Relaxed structures: P63/mmc Nb2GaC(0001) on Pnma PtGe(101)

11 cells of Nb2GaC(0001) on 3 of PtGe(101), with [5-4-10] along [10-1]; the film is strained by +3.1% and −2.7% in the plane and −0.1% along its normal. The learned potential PET-MAD placed the film on the substrate, for up to three pairs of terminations. DFT then relaxed up to 6 Å on each side of the interface, with the rest of the substrate held and the rest of the film rigid, and the same atoms of each slab alone.

The interface (22 C, 22 Ga, 36 Ge, 44 Nb and 36 Pt atoms), relaxed in r2SCAN+rVV10:
160
Lattice="0 8.3815 0 -11.1385 0 0 0 0 38.4" pbc="T T F"
Ge -8.353 0.291 6.882
Ge -4.64 0.291 6.882
Ge -0.927 0.291 6.882
Ge -8.354 5.196 7.444
Ge -4.641 5.196 7.444
Ge -0.928 5.196 7.444
Pt -10.215 6.974 7.656
Pt -6.502 6.974 7.656
Pt -2.789 6.974 7.656
Pt -8.353 2.718 7.838
Pt -4.64 2.718 7.838
Pt -0.928 2.718 7.838
Ge -10.21 2.047 9.333
Ge -6.497 2.047 9.333
Ge -2.784 2.047 9.333
Pt -10.214 4.578 9.315
Pt -6.501 4.578 9.315
Pt -2.788 4.578 9.315
Pt -8.356 0.26 9.387
Pt -4.643 0.26 9.387
Pt -0.931 0.26 9.387
Ge -10.21 7.001 10.132
Ge -6.497 7.001 10.132
Ge -2.784 7.001 10.132
Ge -8.355 4.773 10.983
Ge -4.642 4.773 10.983
Ge -0.929 4.773 10.983
Ge -8.352 1.355 11.725
Ge -4.64 1.355 11.725
Ge -0.927 1.355 11.725
Pt -10.21 3.06 11.824
Pt -6.497 3.06 11.824
Pt -2.785 3.06 11.824
Pt -8.354 7.241 11.892
Pt -4.641 7.241 11.892
Pt -0.928 7.241 11.892
Pt -8.36 4.764 13.436
Pt -10.188 0.694 13.489
Pt -6.482 0.703 13.46
Pt -2.749 0.674 13.498
Pt -4.616 4.792 13.455
Pt -0.944 4.753 13.462
Ge -10.227 6.512 13.511
Ge -6.5 6.523 13.53
Ge -2.758 6.534 13.557
Ge -6.452 3.119 14.293
Ge -10.197 3.136 14.351
Ge -2.75 3.115 14.351
Ge -8.32 0.941 15.344
Ge -0.896 0.982 15.272
Ge -4.592 0.865 15.381
Ge -8.352 5.902 15.809
Ge -4.62 5.919 15.806
Pt -10.181 7.567 15.794
Pt -6.482 7.565 15.809
Pt -2.684 7.575 15.892
Pt -4.657 3.275 16.003
Pt -8.248 3.426 15.972
Ge -0.899 5.878 15.954
Pt -0.884 3.436 16.139
Pt -10.327 5.53 17.848
Pt -1.055 0.986 17.901
Ge -6.406 3.179 17.85
Ge -2.705 3.503 17.918
Pt -3.944 1.259 17.973
Pt -8.327 1.532 18.004
Ge -10.354 3.006 17.997
Pt -4.686 5.137 18.148
Pt -7.509 5.492 18.127
Ge -6.159 8.193 18.136
Ge -2.86 7.137 18.247
Ge -10.095 8.067 18.154
Nb -10.159 1.399 20.233
Nb -2.065 2.156 20.234
Nb -5.05 2.89 20.216
Nb -8.119 3.652 20.179
Nb -0.033 4.446 20.238
Nb -0.999 7.493 20.2
Nb -3.054 5.206 20.266
Nb -6.115 5.995 20.323
Nb -9.153 6.697 20.268
Nb -4.124 8.271 20.325
Nb -7.165 0.632 20.376
C -2.361 0.356 21.427
C -0.356 2.664 21.446
C -6.433 4.17 21.413
C -9.467 4.915 21.421
C -1.35 5.723 21.449
C -5.448 1.157 21.497
C -8.478 1.93 21.498
C -3.384 3.426 21.463
C -4.38 6.478 21.497
C -7.457 7.246 21.51
C -10.473 7.993 21.484
Nb -8.799 0.126 22.714
Nb -0.676 0.88 22.679
Nb -3.7 1.647 22.689
Nb -6.749 2.443 22.687
Nb -9.795 3.173 22.672
Nb -1.686 3.932 22.685
Nb -4.723 4.68 22.685
Nb -7.772 5.441 22.687
Nb -10.8 6.202 22.685
Nb -2.675 6.979 22.685
Nb -5.734 7.737 22.738
Ga -7.045 0.623 24.858
Ga -10.083 1.385 24.858
Ga -1.982 2.147 24.858
Ga -5.02 2.908 24.858
Ga -8.058 3.67 24.858
Ga -11.095 4.432 24.858
Ga -2.995 5.194 24.858
Ga -6.032 5.956 24.858
Ga -9.07 6.718 24.858
Ga -0.97 7.48 24.858
Ga -4.007 8.242 24.858
Nb -8.773 0.122 27.015
Nb -0.672 0.884 27.015
Nb -3.71 1.646 27.015
Nb -6.748 2.408 27.015
Nb -9.786 3.17 27.015
Nb -1.685 3.931 27.015
Nb -4.723 4.693 27.015
Nb -7.76 5.455 27.015
Nb -10.798 6.217 27.015
Nb -2.697 6.979 27.015
Nb -5.735 7.741 27.015
C -2.373 0.376 28.239
C -5.411 1.138 28.239
C -8.449 1.9 28.239
C -0.348 2.662 28.239
C -3.386 3.424 28.239
C -6.424 4.186 28.239
C -9.461 4.948 28.239
C -1.361 5.71 28.239
C -4.398 6.472 28.239
C -7.436 7.234 28.239
C -10.474 7.996 28.239
Nb -7.108 0.631 29.462
Nb -10.146 1.393 29.462
Nb -2.045 2.155 29.462
Nb -5.083 2.917 29.462
Nb -8.12 3.679 29.462
Nb -0.02 4.441 29.462
Nb -3.058 5.203 29.462
Nb -6.095 5.965 29.462
Nb -9.133 6.727 29.462
Nb -1.032 7.489 29.462
Nb -4.07 8.251 29.462
Ga -8.81 0.133 31.565
Ga -0.709 0.895 31.565
Ga -3.747 1.657 31.565
Ga -6.785 2.419 31.565
Ga -9.822 3.181 31.565
Ga -1.722 3.943 31.565
Ga -4.759 4.705 31.565
Ga -7.797 5.467 31.565
Ga -10.835 6.229 31.565
Ga -2.734 6.991 31.565
Ga -5.772 7.752 31.565

The strained slab of P63/mmc Nb2GaC(0001) alone (22 C, 22 Ga and 44 Nb atoms), relaxed in r2SCAN+rVV10:
88
Lattice="0 8.3815 0 -11.1385 0 0 0 0 25.6" pbc="T T F"
Nb -7.086 0.626 7.157
Nb -10.124 1.388 7.157
Nb -2.023 2.15 7.157
Nb -5.061 2.912 7.157
Nb -8.099 3.674 7.157
Nb -11.137 4.436 7.157
Nb -3.036 5.197 7.157
Nb -6.074 5.96 7.157
Nb -9.111 6.721 7.157
Nb -1.011 7.483 7.157
Nb -4.049 8.245 7.157
C -2.339 0.378 8.305
C -5.377 1.139 8.305
C -8.415 1.901 8.305
C -0.314 2.663 8.305
C -3.352 3.425 8.305
C -6.389 4.187 8.305
C -9.427 4.949 8.305
C -1.326 5.711 8.305
C -4.364 6.473 8.305
C -7.402 7.235 8.305
C -10.44 7.997 8.305
Nb -8.733 0.128 9.547
Nb -0.632 0.89 9.547
Nb -3.67 1.652 9.547
Nb -6.708 2.414 9.547
Nb -9.746 3.176 9.547
Nb -1.645 3.938 9.547
Nb -4.683 4.699 9.547
Nb -7.721 5.461 9.547
Nb -10.758 6.223 9.547
Nb -2.658 6.985 9.547
Nb -5.696 7.747 9.547
Ga -7.011 0.622 11.713
Ga -10.049 1.384 11.713
Ga -1.948 2.146 11.713
Ga -4.986 2.908 11.713
Ga -8.024 3.67 11.713
Ga -11.062 4.432 11.713
Ga -2.961 5.194 11.713
Ga -5.999 5.956 11.713
Ga -9.036 6.718 11.713
Ga -0.936 7.48 11.713
Ga -3.974 8.242 11.713
Nb -8.739 0.121 13.871
Nb -0.638 0.883 13.871
Nb -3.676 1.645 13.871
Nb -6.714 2.407 13.871
Nb -9.752 3.169 13.871
Nb -1.651 3.931 13.871
Nb -4.689 4.693 13.871
Nb -7.726 5.455 13.871
Nb -10.764 6.217 13.871
Nb -2.663 6.979 13.871
Nb -5.701 7.741 13.871
C -2.339 0.376 15.095
C -5.377 1.138 15.095
C -8.415 1.9 15.095
C -0.314 2.662 15.095
C -3.352 3.424 15.095
C -6.39 4.186 15.095
C -9.428 4.948 15.095
C -1.327 5.71 15.095
C -4.364 6.472 15.095
C -7.402 7.234 15.095
C -10.44 7.996 15.095
Nb -7.074 0.631 16.318
Nb -10.112 1.393 16.318
Nb -2.011 2.155 16.318
Nb -5.049 2.917 16.318
Nb -8.086 3.679 16.318
Nb -11.124 4.441 16.318
Nb -3.024 5.203 16.318
Nb -6.061 5.965 16.318
Nb -9.099 6.727 16.318
Nb -0.998 7.489 16.318
Nb -4.036 8.251 16.318
Ga -8.776 0.133 18.42
Ga -0.675 0.895 18.42
Ga -3.713 1.657 18.42
Ga -6.751 2.418 18.42
Ga -9.788 3.18 18.42
Ga -1.688 3.942 18.42
Ga -4.726 4.704 18.42
Ga -7.763 5.466 18.42
Ga -10.801 6.228 18.42
Ga -2.7 6.99 18.42
Ga -5.738 7.752 18.42

The interface (22 C, 22 Ga, 36 Ge, 44 Nb and 36 Pt atoms), relaxed in r2SCAN+rVV10:
160
Lattice="0 8.3815 0 -11.1385 0 0 0 0 38.4" pbc="T T F"
Ge -10.212 6.091 6.987
Ge -6.499 6.091 6.987
Ge -2.786 6.091 6.987
Pt -10.212 0.187 7.245
Pt -6.499 0.187 7.245
Pt -2.786 0.187 7.245
Pt -8.36 4.451 7.25
Pt -4.647 4.451 7.25
Pt -0.934 4.451 7.25
Ge -10.212 2.659 7.698
Ge -6.5 2.659 7.698
Ge -2.787 2.659 7.698
Ge -8.353 0.407 8.751
Ge -4.64 0.407 8.751
Ge -0.928 0.407 8.751
Ge -8.349 5.336 9.492
Ge -4.636 5.336 9.492
Ge -0.923 5.336 9.492
Pt -8.362 2.807 9.64
Pt -4.649 2.807 9.64
Pt -0.936 2.807 9.64
Pt -10.205 6.993 9.681
Pt -6.492 6.993 9.681
Pt -2.779 6.993 9.681
Pt -8.352 0.38 11.264
Pt -4.639 0.38 11.264
Pt -0.926 0.38 11.264
Pt -10.215 4.567 11.261
Pt -6.502 4.567 11.261
Pt -2.789 4.567 11.261
Ge -10.21 2.086 11.351
Ge -6.497 2.086 11.351
Ge -2.784 2.086 11.351
Ge -10.21 7.055 12.12
Ge -6.497 7.055 12.12
Ge -2.785 7.055 12.12
Ge -8.354 4.807 12.94
Ge -4.641 4.807 12.94
Ge -0.928 4.807 12.94
Ge -8.357 1.407 13.708
Ge -4.622 1.409 13.671
Ge -0.913 1.388 13.691
Pt -10.205 3.12 13.771
Pt -6.486 3.135 13.777
Pt -2.785 3.117 13.785
Pt -8.356 7.317 13.802
Pt -4.629 7.298 13.781
Pt -0.922 7.282 13.796
Pt -6.454 0.737 15.324
Pt -10.215 0.688 15.419
Pt -2.764 0.667 15.361
Pt -0.949 4.849 15.395
Pt -8.313 4.907 15.417
Pt -4.706 4.904 15.449
Ge -10.216 6.566 15.555
Ge -2.823 6.565 15.555
Ge -6.513 6.654 15.597
Ge -10.098 3.15 16.221
Ge -6.466 3.124 16.288
Ge -2.682 3.146 16.281
Ge -4.662 0.918 17.176
Ge -0.998 0.965 17.253
Ge -8.594 0.987 17.654
Ge -1.127 5.863 17.813
Pt -4.534 3.263 17.877
Pt -8.302 3.446 17.912
Pt -0.72 3.397 17.924
Ge -8.407 5.998 17.937
Pt -10.413 7.577 17.875
Pt -2.89 7.662 17.872
Pt -6.633 7.86 17.863
Ge -4.76 5.863 18.011
Nb -4.024 1.06 20.013
Nb -0.948 0.206 20.05
Nb -7.044 1.79 20.051
Nb -10.034 2.548 20.07
Nb -2.032 3.315 20.147
Nb -11.015 5.551 20.109
Nb -8.96 7.83 20.137
Nb -2.976 6.338 20.175
Nb -6.016 7.034 20.236
Nb -5.036 4.107 20.258
Nb -8.04 4.787 20.295
C -2.289 1.499 21.239
C -10.371 0.744 21.256
C -5.339 2.268 21.326
C -0.271 3.776 21.306
C -1.227 6.832 21.298
C -4.304 7.627 21.32
C -7.319 0.015 21.367
C -8.367 2.987 21.372
C -3.314 4.573 21.401
C -9.359 6.096 21.404
C -6.353 5.326 21.492
Nb -0.588 1.991 22.519
Nb -2.594 8.13 22.534
Nb -5.61 0.507 22.564
Nb -8.688 1.24 22.57
Nb -3.613 2.749 22.566
Nb -6.66 3.499 22.614
Nb -9.727 4.282 22.596
Nb -1.572 5.07 22.565
Nb -4.604 5.839 22.633
Nb -7.671 6.613 22.644
Nb -10.702 7.374 22.553
Ga -0.872 0.23 24.744
Ga -3.909 0.992 24.744
Ga -6.947 1.754 24.744
Ga -9.985 2.516 24.744
Ga -1.884 3.278 24.744
Ga -4.922 4.04 24.744
Ga -7.96 4.802 24.744
Ga -10.998 5.564 24.744
Ga -2.897 6.326 24.744
Ga -5.934 7.088 24.744
Ga -8.972 7.85 24.744
Nb -5.637 0.491 26.901
Nb -8.675 1.253 26.901
Nb -0.574 2.015 26.901
Nb -3.612 2.777 26.901
Nb -6.65 3.539 26.901
Nb -9.688 4.301 26.901
Nb -1.587 5.063 26.901
Nb -4.625 5.825 26.901
Nb -7.662 6.587 26.901
Nb -10.7 7.349 26.901
Nb -2.599 8.111 26.901
C -10.376 0.746 28.125
C -2.275 1.508 28.125
C -5.313 2.27 28.125
C -8.351 3.032 28.125
C -0.25 3.794 28.125
C -3.288 4.556 28.125
C -6.326 5.318 28.125
C -9.363 6.08 28.125
C -1.263 6.842 28.125
C -4.3 7.604 28.125
C -7.338 8.366 28.125
Nb -0.934 0.239 29.348
Nb -3.972 1.001 29.348
Nb -7.01 1.763 29.348
Nb -10.048 2.525 29.348
Nb -1.947 3.287 29.348
Nb -4.985 4.049 29.348
Nb -8.022 4.811 29.348
Nb -11.06 5.573 29.348
Nb -2.959 6.335 29.348
Nb -5.997 7.097 29.348
Nb -9.035 7.859 29.348
Ga -5.674 0.503 31.451
Ga -8.712 1.265 31.451
Ga -0.611 2.027 31.451
Ga -3.649 2.789 31.451
Ga -6.687 3.55 31.451
Ga -9.724 4.312 31.451
Ga -1.624 5.074 31.451
Ga -4.661 5.836 31.451
Ga -7.699 6.598 31.451
Ga -10.737 7.36 31.451
Ga -2.636 8.122 31.451
